Relaxed point defects in PtP4F12 (I-43m)

Each is one defect in a periodic cell, named by the atoms that it adds and removes. Nearby atoms may have rearranged, and its site needn't be the most stable one. Unless it was free, the lattice is the bulk crystal's, which may come from another functional.

F in place of one P atom (F49P15Pt4, charge -2), loosely relaxed in r2SCAN+rVV10:
68
Lattice="-8.0257 -8.0257 0 -8.0257 0 -8.0257 0 -8.0257 -8.0257" pbc="T T T"
P -9.338 -9.273 -14.661
F -15.212 -14.385 -14.387
P -13.403 -10.875 -13.422
F -7.222 -7.568 -13.155
F -9.343 -9.294 -13.101
Pt -12.159 -12.095 -12.092
F -6.939 -5.312 -11.008
P -13.403 -13.424 -10.875
F -11.072 -9.261 -10.913
F -6.838 -9.205 -10.859
F -9.221 -7.055 -10.899
F -5.253 -6.958 -10.941
P -10.893 -10.826 -10.825
F -9.318 -10.799 -10.797
P -9.302 -6.812 -9.364
F -9.204 -5.256 -9.392
P -9.337 -14.659 -9.27
F -9.34 -13.099 -9.287
F -11.073 -10.913 -9.26
P -6.709 -9.312 -9.312
F -2.876 -6.823 -9.252
F -5.341 -5.287 -9.3
F -6.836 -10.859 -9.204
F -5.153 -9.211 -9.212
F -10.846 -6.937 -9.208
P -14.722 -9.138 -9.138
F -6.773 -2.682 -9.071
F -13.163 -9.012 -9.016
Pt -8.002 -8.033 -8.033
Pt -0.17 -8.027 -8.026
F -7.216 -13.146 -7.562
F -9.223 -10.899 -7.055
F -5.251 -10.939 -6.957
F -10.401 -5.184 -6.977
F -10.847 -9.207 -6.936
F -9.155 -2.783 -6.86
P -9.303 -9.364 -6.811
F -2.877 -9.254 -6.826
F -2.796 -5.162 -6.823
F -6.998 -5.149 -6.818
F -5.126 -2.874 -6.829
P -6.833 -6.694 -6.694
F -5.268 -6.734 -6.733
F -12.253 -6.189 -6.181
P -10.913 -5.501 -5.497
F -6.938 -11.006 -5.312
F -9.204 -9.393 -5.256
F -5.339 -9.299 -5.286
P -2.684 -5.27 -5.271
P -5.226 -2.671 -5.284
F -10.392 -6.977 -5.181
F -2.795 -6.822 -5.161
F -6.777 -2.704 -5.165
F -4.994 -1.145 -5.228
F -7 -6.818 -5.15
F -1.155 -5.118 -5.119
F -9.385 -4.996 -5.001
Pt -3.98 -3.988 -3.99
F -5.126 -6.828 -2.876
F -9.153 -6.855 -2.78
F -1.127 -2.82 -2.818
F -2.794 -1.161 -2.828
F -6.776 -9.069 -2.683
P -5.226 -5.283 -2.673
F -6.777 -5.163 -2.705
P -2.681 -2.711 -2.712
F -2.796 -2.829 -1.162
F -4.994 -5.228 -1.147

F in place of one P atom (F49P15Pt4, charge -4), loosely relaxed in r2SCAN+rVV10:
68
Lattice="-8.0257 -8.0257 0 -8.0257 0 -8.0257 0 -8.0257 -8.0257" pbc="T T T"
F -15.299 -14.755 -14.785
P -9.307 -9.325 -14.757
F -9.171 -9.196 -13.195
Pt -12.168 -12.156 -12.159
F -6.332 -6.293 -12.213
F -10.972 -9.31 -10.959
P -5.567 -5.537 -10.953
F -9.313 -10.951 -10.949
P -10.929 -10.924 -10.922
F -7.058 -9.265 -10.926
F -9.255 -7.058 -10.925
F -5.297 -7.044 -10.398
F -7.065 -5.208 -10.418
P -6.84 -9.387 -9.386
F -5.281 -9.421 -9.421
P -9.38 -6.846 -9.384
F -9.416 -5.286 -9.41
F -5.08 -5.057 -9.374
P -9.311 -14.759 -9.328
F -10.972 -10.961 -9.307
F -7.057 -10.928 -9.263
F -10.92 -7.064 -9.261
F -2.851 -6.794 -9.276
F -9.175 -13.197 -9.198
P -14.738 -9.239 -9.239
F -13.166 -9.12 -9.12
F -6.777 -2.78 -9.144
Pt -8.057 -8.06 -8.061
F -9.256 -10.926 -7.056
F -10.92 -9.262 -7.064
F -10.454 -5.259 -7.062
F -5.293 -10.396 -7.042
F -5.211 -6.878 -6.877
F -6.875 -5.223 -6.88
P -9.379 -9.385 -6.845
F -2.847 -9.274 -6.791
P -6.765 -6.775 -6.774
F -2.813 -5.171 -6.827
F -9.169 -2.859 -6.811
F -5.151 -2.872 -6.83
F -6.33 -12.205 -6.294
F -12.258 -6.319 -6.32
P -10.988 -5.555 -5.556
P -5.564 -10.948 -5.535
F -9.417 -9.412 -5.286
F -10.45 -7.061 -5.264
P -2.675 -5.286 -5.282
P -5.271 -2.72 -5.287
F -7.062 -10.409 -5.211
F -6.875 -6.88 -5.221
F -2.815 -6.83 -5.166
F -6.815 -2.873 -5.168
F -5.175 -1.178 -5.187
F -5.074 -9.37 -5.055
F -1.144 -5.154 -5.149
F -9.401 -5.082 -5.084
Pt -3.981 -4.003 -4.003
F -9.174 -6.813 -2.862
F -5.152 -6.831 -2.87
F -6.815 -5.168 -2.871
F -6.778 -9.148 -2.779
F -1.153 -2.832 -2.83
F -2.828 -1.174 -2.839
P -5.272 -5.289 -2.719
P -2.699 -2.719 -2.717
F -5.175 -5.188 -1.177
F -2.828 -2.84 -1.172
Pt -0.132 -0.081 -0.084

F in place of one P atom (F49P15Pt4, charge -1, atomic moments summing to 0.7 μB), loosely relaxed in r2SCAN+rVV10:
68
Lattice="-8.0257 -8.0257 0 -8.0257 0 -8.0257 0 -8.0257 -8.0257" pbc="T T T"
P -9.31 -9.296 -14.682
F -15.208 -14.39 -14.392
F -12.472 -14.012 -14.009
P -11.078 -13.436 -13.433
F -7.207 -7.566 -13.152
F -9.33 -9.312 -13.119
Pt -12.261 -11.968 -11.965
F -5.109 -7.014 -11.116
F -6.931 -5.492 -11.078
F -9.245 -10.857 -10.856
F -10.937 -9.217 -10.867
F -6.822 -9.195 -10.853
F -9.261 -6.984 -10.879
P -5.39 -5.509 -10.896
P -10.792 -10.768 -10.767
P -9.307 -14.682 -9.296
F -9.325 -13.119 -9.312
P -6.703 -9.307 -9.307
P -9.302 -6.786 -9.339
F -2.848 -6.848 -9.291
F -5.378 -5.49 -9.332
F -9.173 -5.232 -9.31
F -10.937 -10.867 -9.216
F -6.822 -10.853 -9.192
P -14.692 -9.167 -9.171
F -5.149 -9.193 -9.192
F -10.845 -6.886 -9.145
F -6.733 -2.716 -9.109
F -13.13 -9.043 -9.049
Pt -0.138 -8.057 -8.055
Pt -8.001 -8.026 -8.026
F -7.205 -13.148 -7.563
F -5.103 -11.119 -7.014
F -9.26 -10.88 -6.984
F -10.845 -9.145 -6.884
F -10.599 -5.073 -6.861
F -9.123 -2.812 -6.866
P -9.302 -9.34 -6.785
F -2.851 -9.289 -6.849
F -2.795 -5.178 -6.84
F -7.035 -5.145 -6.81
F -5.126 -2.865 -6.834
P -6.837 -6.688 -6.687
F -5.275 -6.706 -6.702
F -6.929 -11.082 -5.496
P -5.388 -10.899 -5.51
F -5.377 -9.336 -5.49
P -2.682 -5.285 -5.287
P -5.22 -2.677 -5.285
F -9.171 -9.311 -5.231
F -2.795 -6.838 -5.178
F -6.771 -2.713 -5.16
F -4.996 -1.147 -5.22
F -10.599 -6.863 -5.068
F -7.037 -6.812 -5.145
F -1.151 -5.135 -5.137
F -9.646 -4.846 -4.845
Pt -3.964 -3.995 -3.999
F -5.125 -6.831 -2.869
F -9.116 -6.868 -2.81
F -1.105 -2.838 -2.837
F -2.768 -1.172 -2.839
F -6.738 -9.1 -2.718
P -5.219 -5.283 -2.68
F -6.771 -5.157 -2.716
P -2.66 -2.724 -2.726
F -2.769 -2.838 -1.173
F -4.996 -5.219 -1.15
